Relaxed structures: Fm-3m BaF2(110) on I-42d AgAlSe2(103)

5 cells of BaF2(110) on 2 of AgAlSe2(103), with [001] along [010]; the film is strained by −2.9% and −3.6% in the plane and +3.1% along its normal. The learned potential PET-MAD placed the film on the substrate, for up to three pairs of terminations. DFT then relaxed up to 6 Å on each side of the interface, with the rest of the substrate held and the rest of the film rigid, and the same atoms of each slab alone.

The interface (24 Ag, 24 Al, 45 Ba, 90 F and 48 Se atoms), relaxed in r2SCAN+rVV10:
231
Lattice="5.9761 0 0 0 20.969 0 0 0 51.84" pbc="T T F"
Se 0.95 7.962 6.631
Se 3.938 18.447 6.631
Se 1.466 3.709 7.086
Se 4.454 14.194 7.086
Ag 2.786 9.402 7.417
Ag 5.774 19.886 7.417
Ag 2.403 6.085 7.739
Ag 5.391 16.57 7.739
Al 2.512 2.252 8.449
Al 5.5 12.737 8.449
Se 1.773 0.008 8.501
Se 4.761 10.492 8.501
Al 0.067 8.403 8.733
Al 3.055 18.887 8.733
Ag 0.302 4.455 9.307
Se 4.518 6.587 9.29
Ag 3.29 14.939 9.307
Se 1.53 17.072 9.29
Se 4.3 2.586 9.958
Se 1.312 13.071 9.958
Ag 5.898 0.482 10.368
Ag 2.91 10.967 10.368
Se 1.474 8.781 10.666
Se 4.462 19.266 10.666
Al 3.028 7.006 11.11
Al 0.04 17.491 11.11
Se 1.683 5.048 11.511
Se 4.671 15.533 11.511
Al 2.988 3.086 11.905
Al 0 13.57 11.905
Se 1.494 1.289 12.406
Se 4.482 11.774 12.406
Ag 0 9.605 12.68
Ag 2.988 20.09 12.68
Se 4.264 7.623 13.068
Se 1.276 18.107 13.068
Ag 0 5.64 13.455
Ag 2.988 16.125 13.455
Se 4.482 3.472 13.729
Se 1.494 13.956 13.729
Al 0 1.675 14.23
Al 2.988 12.16 14.23
Se 1.712 10.178 14.617
Se 4.7 20.662 14.617
Al 2.988 8.195 15.005
Al 0 18.68 15.005
Se 1.494 6.399 15.505
Se 4.482 16.883 15.505
Ag 2.988 4.23 15.78
Ag 0 14.715 15.78
Se 1.276 2.248 16.167
Se 4.264 12.732 16.167
Ag 2.988 0.265 16.555
Ag 0 10.75 16.555
Se 4.482 8.581 16.829
Se 1.494 19.066 16.829
Al 0 6.785 17.329
Al 2.988 17.27 17.329
Se 4.7 4.803 17.717
Se 1.712 15.287 17.717
Al 0 2.82 18.104
Al 2.988 13.305 18.104
Se 4.482 1.024 18.605
Se 1.494 11.508 18.605
Ag 2.988 9.34 18.879
Ag 0 19.824 18.879
Se 1.254 7.353 19.3
Se 4.287 17.838 19.265
Ag 2.987 5.367 19.689
Ag 0.072 15.913 19.766
Se 1.506 3.195 19.936
Se 4.511 13.709 19.921
Al 0.007 11.876 20.393
Al 3.028 1.402 20.468
Se 4.666 9.912 20.797
Se 1.669 20.431 20.842
Al 5.912 7.94 21.227
Al 3.063 18.56 21.215
Se 1.754 16.547 21.687
Se 4.511 6.013 21.752
Ag 0.211 3.884 22.158
Ag 3.228 14.343 22.181
Se 1.338 12.446 22.271
Se 4.323 1.999 22.358
Ag 2.874 10.166 22.788
Al 5.699 16.838 22.771
Al 2.523 6.154 22.997
Se 4.583 18.848 23.024
Ag 0.253 0.28 23.092
Se 1.292 8.139 23.187
Al 5.411 12.882 23.566
Se 4.838 15.133 24.126
Al 2.951 2.302 24.341
Se 1.669 4.414 24.268
Se 4.186 11.376 24.653
Se 1.864 0.432 25.057
F 4.146 2.744 25.494
Ba 5.04 0.367 27.154
Ba 5.053 4.78 27.212
F 0.507 6.789 27.226
F 3.526 6.783 27.206
Ba 4.995 8.93 27.313
F 0.435 15.127 27.347
F 0.448 19.273 27.281
F 0.481 10.986 27.417
F 3.451 15.135 27.389
Ba 4.927 17.191 27.361
F 3.54 19.319 27.368
F 0.315 2.603 27.503
Ba 4.919 13.046 27.493
F 3.511 10.922 27.592
F 3.506 0.624 29.313
F 3.503 4.52 29.285
Ba 2.002 6.757 29.399
Ba 1.97 19.352 29.417
F 0.355 0.433 29.471
F 0.372 4.718 29.485
F 0.412 8.793 29.513
F 3.543 8.804 29.517
Ba 1.932 15.155 29.502
F 3.505 17.25 29.532
F 0.392 17.276 29.523
Ba 1.831 2.554 29.575
Ba 1.939 10.932 29.563
F 0.402 13.05 29.62
F 3.467 13.063 29.624
Ba 4.904 0.452 31.736
F 3.356 2.572 31.743
Ba 4.915 4.674 31.748
F 0.52 6.721 31.731
F 3.372 6.714 31.716
F 0.502 19.374 31.743
F 3.366 19.375 31.722
F 0.47 2.562 31.757
Ba 4.938 8.832 31.767
F 0.476 10.928 31.803
F 3.398 10.921 31.802
Ba 4.921 13.054 31.811
F 0.487 15.166 31.779
F 3.383 15.17 31.782
Ba 4.931 17.255 31.771
F 0.392 0.465 34.011
F 3.475 0.467 34.011
Ba 1.934 2.563 34.011
F 0.392 4.659 34.011
F 3.475 4.66 34.011
Ba 1.934 6.756 34.011
F 0.392 8.852 34.011
F 3.475 8.854 34.011
Ba 1.934 10.95 34.011
F 0.392 13.046 34.011
F 3.475 13.048 34.011
Ba 1.934 15.144 34.011
F 0.392 17.24 34.011
F 3.475 17.242 34.011
Ba 1.934 19.338 34.011
Ba 4.922 0.466 36.255
F 0.487 2.563 36.255
F 3.38 2.562 36.254
Ba 4.922 4.66 36.255
F 0.487 6.757 36.255
F 3.38 6.756 36.254
Ba 4.922 8.853 36.255
F 3.38 10.949 36.254
F 0.487 10.951 36.255
Ba 4.922 13.047 36.255
F 0.487 15.145 36.255
F 3.38 15.143 36.254
Ba 4.922 17.241 36.255
F 0.487 19.339 36.255
F 3.38 19.337 36.254
F 0.392 0.465 38.498
F 3.475 0.467 38.499
Ba 1.934 2.563 38.498
F 0.392 4.659 38.498
F 3.475 4.66 38.499
Ba 1.934 6.756 38.498
F 0.392 8.852 38.498
F 3.475 8.854 38.499
Ba 1.934 10.95 38.498
F 0.392 13.046 38.498
F 3.475 13.048 38.499
Ba 1.934 15.144 38.498
F 0.392 17.24 38.498
F 3.475 17.242 38.499
Ba 1.934 19.338 38.498
Ba 4.922 0.464 40.734
Ba 4.922 4.657 40.734
Ba 4.922 8.851 40.734
Ba 4.922 13.045 40.734
Ba 4.922 17.239 40.734
F 0.497 2.561 40.761
F 3.373 2.56 40.761
F 0.497 6.754 40.761
F 3.373 6.754 40.761
F 0.497 10.948 40.761
F 3.373 10.948 40.761
F 0.497 15.142 40.761
F 3.373 15.142 40.761
F 0.497 19.336 40.761
F 3.373 19.335 40.761
F 0.378 0.462 42.989
F 3.491 0.461 42.99
F 0.378 4.655 42.989
F 3.491 4.655 42.99
F 0.378 8.849 42.989
F 3.491 8.849 42.99
F 0.378 13.043 42.989
F 3.491 13.043 42.99
F 0.378 17.237 42.989
F 3.491 17.237 42.99
Ba 1.934 2.558 43.052
Ba 1.934 6.752 43.052
Ba 1.934 10.946 43.052
Ba 1.934 15.14 43.052
Ba 1.934 19.333 43.052
Ba 4.923 0.458 45.13
Ba 4.923 4.652 45.13
Ba 4.923 8.845 45.13
Ba 4.923 13.039 45.13
Ba 4.923 17.233 45.13
F 0.405 2.554 45.21
F 3.466 2.554 45.21
F 0.405 6.748 45.21
F 3.466 6.748 45.21
F 0.405 10.942 45.21
F 3.466 10.941 45.21
F 0.405 15.136 45.21
F 3.466 15.135 45.21
F 0.405 19.33 45.21
F 3.466 19.329 45.21

The strained slab of Fm-3m BaF2(110) alone (45 Ba and 90 F atoms), relaxed in r2SCAN+rVV10:
135
Lattice="5.9761 0 0 0 20.969 0 0 0 32" pbc="T T F"
F 0.41 2.558 7.046
F 3.473 2.556 7.047
F 0.409 6.752 7.045
F 3.471 6.75 7.047
F 0.407 10.945 7.046
F 3.469 10.944 7.046
F 0.408 15.139 7.045
F 3.47 15.138 7.045
F 0.409 19.332 7.041
F 3.472 19.334 7.047
Ba 4.93 0.461 7.126
Ba 4.928 4.655 7.127
Ba 4.926 8.849 7.126
Ba 4.926 13.042 7.127
Ba 4.927 17.235 7.125
Ba 1.94 2.561 9.205
Ba 1.938 6.755 9.204
Ba 1.938 10.948 9.204
Ba 1.938 15.143 9.204
Ba 1.938 19.337 9.201
F 0.386 0.462 9.269
F 3.498 0.464 9.267
F 0.383 4.658 9.269
F 3.496 4.657 9.268
F 0.383 8.852 9.268
F 3.496 8.851 9.267
F 0.383 13.045 9.268
F 3.495 13.046 9.268
F 0.382 17.24 9.266
F 3.495 17.239 9.265
Ba 4.926 0.464 11.524
F 0.502 2.561 11.498
F 3.378 2.562 11.498
Ba 4.927 4.659 11.524
F 0.5 6.756 11.499
F 3.377 6.756 11.499
Ba 4.927 8.852 11.525
F 0.501 10.95 11.498
F 3.377 10.95 11.499
Ba 4.926 13.046 11.524
F 0.5 15.144 11.498
F 3.376 15.143 11.498
Ba 4.926 17.24 11.524
F 0.5 19.336 11.499
F 3.375 19.336 11.498
F 0.397 0.466 13.759
F 3.479 0.468 13.76
Ba 1.938 2.564 13.759
F 0.397 4.66 13.759
F 3.479 4.661 13.76
Ba 1.938 6.757 13.759
F 0.397 8.854 13.759
F 3.479 8.855 13.76
Ba 1.938 10.951 13.759
F 0.397 13.047 13.759
F 3.479 13.049 13.76
Ba 1.938 15.145 13.759
F 0.397 17.241 13.759
F 3.479 17.243 13.76
Ba 1.938 19.339 13.759
Ba 4.926 0.467 16.003
F 0.491 2.564 16.003
F 3.385 2.563 16.003
Ba 4.926 4.66 16.003
F 0.491 6.758 16.003
F 3.385 6.757 16.003
Ba 4.926 8.854 16.003
F 0.491 10.952 16.003
F 3.385 10.95 16.003
Ba 4.926 13.048 16.003
F 0.491 15.146 16.003
F 3.385 15.144 16.003
Ba 4.926 17.242 16.003
F 0.491 19.34 16.003
F 3.385 19.338 16.003
F 0.397 0.466 18.247
F 3.479 0.468 18.247
Ba 1.938 2.564 18.247
F 0.397 4.66 18.247
F 3.479 4.661 18.247
Ba 1.938 6.757 18.247
F 0.397 8.854 18.247
F 3.479 8.855 18.247
Ba 1.938 10.951 18.247
F 0.397 13.047 18.247
F 3.479 13.049 18.247
Ba 1.938 15.145 18.247
F 0.397 17.241 18.247
F 3.479 17.243 18.247
Ba 1.938 19.339 18.247
Ba 4.927 0.465 20.483
F 0.502 2.562 20.509
F 3.378 2.561 20.509
Ba 4.927 4.658 20.483
F 0.502 6.755 20.509
F 3.378 6.755 20.509
Ba 4.927 8.852 20.483
F 0.502 10.949 20.509
F 3.378 10.949 20.509
Ba 4.927 13.046 20.483
F 0.502 15.143 20.509
F 3.378 15.143 20.509
Ba 4.927 17.24 20.483
F 0.502 19.337 20.509
F 3.378 19.336 20.509
F 0.383 0.463 22.737
F 3.496 0.462 22.739
F 0.383 4.657 22.737
F 3.496 4.656 22.739
F 3.496 8.85 22.739
F 0.383 8.85 22.737
F 0.383 13.044 22.737
F 3.496 13.044 22.739
F 0.383 17.238 22.737
F 3.496 17.238 22.739
Ba 1.939 2.559 22.801
Ba 1.939 6.753 22.801
Ba 1.939 10.947 22.801
Ba 1.939 15.14 22.801
Ba 1.939 19.334 22.801
Ba 4.927 0.459 24.878
Ba 4.927 4.652 24.878
Ba 4.927 8.846 24.878
Ba 4.927 13.04 24.878
Ba 4.927 17.234 24.878
F 0.409 2.555 24.959
F 3.471 2.555 24.959
F 0.409 6.749 24.959
F 3.471 6.749 24.959
F 0.409 10.943 24.959
F 3.471 10.942 24.959
F 0.409 15.137 24.959
F 3.471 15.136 24.959
F 0.409 19.331 24.959
F 3.471 19.33 24.959

The interface (24 Ag, 24 Al, 45 Ba, 90 F and 48 Se atoms), relaxed in r2SCAN+rVV10:
231
Lattice="5.9761 0 0 0 20.969 0 0 0 53.76" pbc="T T F"
Se 4.338 8.94 7.402
Se 1.35 19.425 7.402
Se 4.698 5.257 8.519
Se 1.71 15.741 8.519
Al 5.397 7.537 8.767
Al 2.409 18.021 8.767
Ag 3.424 9.796 9.602
Ag 0.436 20.281 9.602
Se 4.563 1.524 9.658
Se 1.575 12.009 9.658
Al 5.64 3.574 9.833
Al 2.651 14.059 9.833
Se 1.244 7.983 10.238
Se 4.232 18.468 10.238
Ag 3.106 6.109 10.467
Ag 0.118 16.593 10.467
Se 1.685 3.844 10.959
Se 4.673 14.328 10.959
Al 3.024 1.856 11.423
Al 0.036 12.341 11.423
Se 4.653 10.432 11.843
Se 1.665 20.916 11.843
Al 0.02 8.47 12.211
Al 3.008 18.955 12.211
Se 4.483 6.664 12.698
Se 1.495 17.148 12.698
Ag 0.016 4.475 12.912
Ag 3.004 14.959 12.912
Se 4.264 2.513 13.383
Se 1.276 12.998 13.383
Ag 0 0.531 13.77
Ag 2.988 11.015 13.77
Se 1.494 8.847 14.045
Se 4.482 19.331 14.045
Al 2.988 7.05 14.545
Al 0 17.535 14.545
Se 1.712 5.068 14.933
Se 4.7 15.552 14.933
Al 2.988 3.086 15.32
Al 0 13.57 15.32
Se 1.494 1.289 15.82
Se 4.482 11.774 15.82
Ag 0 9.605 16.095
Ag 2.988 20.09 16.095
Se 4.264 7.623 16.482
Se 1.276 18.107 16.482
Ag 0 5.64 16.87
Ag 2.988 16.125 16.87
Se 4.482 3.472 17.144
Se 1.494 13.956 17.144
Al 0 1.675 17.645
Al 2.988 12.16 17.645
Se 1.712 10.178 18.032
Se 4.7 20.662 18.032
Al 2.988 8.195 18.419
Al 0 18.68 18.419
Se 1.494 6.399 18.92
Se 4.482 16.883 18.92
Ag 2.988 4.23 19.194
Ag 0 14.715 19.194
Se 1.276 2.248 19.582
Se 4.264 12.732 19.582
Ag 2.988 0.265 19.969
Ag 0 10.75 19.969
Se 4.482 8.581 20.244
Se 1.494 19.066 20.244
Al 0.016 6.78 20.729
Al 3.01 17.267 20.749
Se 4.684 4.82 21.157
Se 1.675 15.316 21.156
Al 0.012 2.822 21.52
Al 2.989 13.33 21.523
Se 4.535 0.961 21.935
Se 1.547 11.453 21.997
Ag 0.174 19.824 22.444
Ag 3.245 9.402 22.468
Se 1.258 7.468 22.664
Se 4.246 17.881 22.72
Se 4.603 13.812 23.211
Se 1.575 3.263 23.282
Ag 3.106 5.468 23.251
Ag 0.324 16.005 23.389
Al 3.076 1.397 23.792
Al 0.078 11.967 23.842
Al 5.376 7.918 24.043
Al 2.44 18.369 24.175
Se 1.636 20.544 24.506
Se 4.645 10.088 24.58
Ag 5.445 4.141 24.659
Ag 2.685 14.613 24.765
Se 4.366 6.367 25.389
Se 4.452 1.899 25.604
Se 1.542 16.798 25.569
Se 1.095 12.786 25.744
Ag 2.383 10.85 26.565
Ag 2.245 1.966 26.745
F 0.722 1.894 28.274
F 3.591 10.184 28.302
Ba 5.124 8.09 28.443
F 0.661 10.191 28.374
F 3.609 14.415 28.405
Ba 5.075 16.541 28.386
F 3.607 18.668 28.399
Ba 5.089 20.692 28.44
Ba 5.074 4.004 28.495
F 0.615 6.03 28.494
Ba 5.126 12.384 28.453
F 0.558 18.649 28.487
F 3.63 6.045 28.586
F 0.544 14.467 28.567
F 3.697 1.861 28.769
Ba 2.094 6.058 30.645
F 0.535 8.161 30.648
F 3.671 8.178 30.626
Ba 2.098 10.24 30.628
F 0.552 12.315 30.641
F 3.661 12.305 30.623
Ba 2.116 14.451 30.584
F 0.532 16.54 30.631
F 3.67 16.543 30.61
Ba 2.096 18.618 30.57
F 0.532 20.765 30.62
Ba 2.097 1.847 30.743
F 0.536 3.924 30.654
F 3.643 3.969 30.705
F 3.656 20.703 30.663
F 0.632 1.853 32.94
F 3.542 1.851 32.927
Ba 5.08 3.963 32.924
F 0.647 6.056 32.909
F 3.536 6.066 32.913
Ba 5.082 8.158 32.908
F 0.664 10.245 32.885
F 3.533 10.248 32.892
Ba 5.088 12.352 32.898
F 0.666 14.432 32.886
F 3.543 14.435 32.892
Ba 5.091 16.533 32.88
F 0.665 18.636 32.882
F 3.531 18.62 32.895
Ba 5.08 20.7 32.905
Ba 2.095 1.857 35.151
F 0.554 3.953 35.151
F 3.637 3.955 35.151
Ba 2.095 6.051 35.151
F 0.554 8.147 35.151
F 3.637 8.149 35.151
Ba 2.095 10.245 35.151
F 0.554 12.341 35.151
F 3.637 12.342 35.151
Ba 2.095 14.439 35.151
F 0.554 16.535 35.151
F 3.637 16.536 35.151
Ba 2.095 18.632 35.151
F 0.554 20.728 35.151
F 3.637 20.73 35.151
F 0.648 1.858 37.395
F 3.542 1.856 37.394
Ba 5.083 3.954 37.395
F 0.648 6.052 37.395
F 3.542 6.05 37.394
Ba 5.083 8.148 37.395
F 0.648 10.245 37.395
F 3.542 10.244 37.394
Ba 5.083 12.342 37.395
F 0.648 14.439 37.395
F 3.542 14.438 37.394
Ba 5.083 16.535 37.395
F 0.648 18.633 37.395
F 3.542 18.631 37.394
Ba 5.083 20.729 37.395
Ba 2.095 1.857 39.638
F 0.554 3.953 39.638
F 3.637 3.955 39.639
Ba 2.095 6.051 39.638
F 0.554 8.147 39.638
F 3.637 8.149 39.639
Ba 2.095 10.245 39.638
F 0.554 12.341 39.638
F 3.637 12.342 39.639
Ba 2.095 14.439 39.638
F 0.554 16.535 39.638
F 3.637 16.536 39.639
Ba 2.095 18.632 39.638
F 0.554 20.728 39.638
F 3.637 20.73 39.639
F 0.659 1.855 41.901
F 3.535 1.855 41.901
Ba 5.084 3.952 41.874
F 0.659 6.049 41.901
F 3.535 6.048 41.901
Ba 5.084 8.146 41.874
F 0.659 10.243 41.901
F 3.535 10.242 41.901
Ba 5.084 12.339 41.874
F 0.659 14.437 41.901
F 3.535 14.436 41.901
Ba 5.084 16.533 41.874
F 0.659 18.63 41.901
F 3.535 18.63 41.901
Ba 5.084 20.727 41.874
F 3.653 3.95 44.13
F 0.54 3.95 44.129
F 0.54 8.144 44.129
F 3.653 8.143 44.13
F 0.54 12.338 44.129
F 3.653 12.337 44.13
F 0.54 16.531 44.129
F 3.653 16.531 44.13
F 0.54 20.725 44.129
F 3.653 20.725 44.13
Ba 2.096 1.853 44.193
Ba 2.096 6.046 44.193
Ba 2.096 10.24 44.193
Ba 2.096 14.434 44.193
Ba 2.096 18.628 44.193
Ba 5.084 3.946 46.27
Ba 5.084 8.14 46.27
Ba 5.084 12.334 46.27
Ba 5.084 16.527 46.27
Ba 5.084 20.721 46.27
F 0.567 1.849 46.35
F 3.628 1.848 46.35
F 0.567 6.043 46.35
F 3.628 6.042 46.35
F 0.567 10.236 46.35
F 3.628 10.236 46.35
F 0.567 14.43 46.35
F 3.628 14.43 46.35
F 0.567 18.624 46.35
F 3.628 18.623 46.35
